Crystal record: NbMoCuAl3 (R3m)

NbMoCuAl3 was modelled from Nb2CuAl3 (R-3m; itself a constructed crystal) by replacing 50% of the Nb by Ti in an ordered pattern, then replacing Ti by Mo.

r2SCAN: meta-GGA DFT (our DFT code), gave the structure
PBEsol: plane-wave DFT (our DFT code), relaxed for itself
PET-OMAD-S: machine-learned potential, relaxed for itself

Computing times, on virtual CPUs of a shared AMD EPYC server
Method | k-points | One run
r2SCAN (our DFT code) | 10×10×10 | 84 s on 1 CPU
PBEsol (our DFT code) | 10×10×10 | 57 s on 1 CPU
LAK (VASP) | 10×10×10 | not given
MN15-L (VASP) | 10×10×10 | not given
HSE06 (our DFT code) | 10×10×10 | 90 s on 8 CPUs
PET-OMAD-S | n/a | under 1 s on 1 CPU
One run is the wall time to compute the 6-atom cell from scratch, at fixed geometry with those k-points, plus any analysis of its bands, orbitals and charges, which differs between methods.

The density of states is a broadened average over interpolated bands, and can be 20% or more from the value at the Fermi level itself.

The crystal is trigonal, R3m (No. 160, hexagonal axes), with a = 5.078 Å, c = 11.684 Å. Its sites are Al 9b (1/3, 0.1667, 0.1665); Cu 3a (0, 0, 0.9998); Mo 3a (0, 0, 0.3791); Nb 3a (0, 0, 0.6215).

At 0 K, r2SCAN finds no imaginary vibration at the zone centre.

Formation energy (eV/atom): r2SCAN gives −0.381, PBEsol gives −0.320, PET-OMAD-S gives −0.296
Volume per atom (Å³): r2SCAN gives 14.50, PBEsol gives 14.34, PET-OMAD-S gives 14.34
Bulk modulus (GPa): PBEsol gives 171, PET-OMAD-S gives 157
Density of states at E_F (states/eV per atom): r2SCAN gives 0.30, PBEsol gives 0.31
Shear modulus (GPa): PBEsol gives 120, PET-OMAD-S gives 99
Debye temperature from elasticity (K): PBEsol gives 585, PET-OMAD-S gives 532
Highest phonon at Γ (cm⁻¹): r2SCAN gives 564, PBEsol gives 562, PET-OMAD-S gives 553

It has no band gap in r2SCAN, and the states at the Fermi level are mainly Nb d and Mo d. It has none in HSE06 either.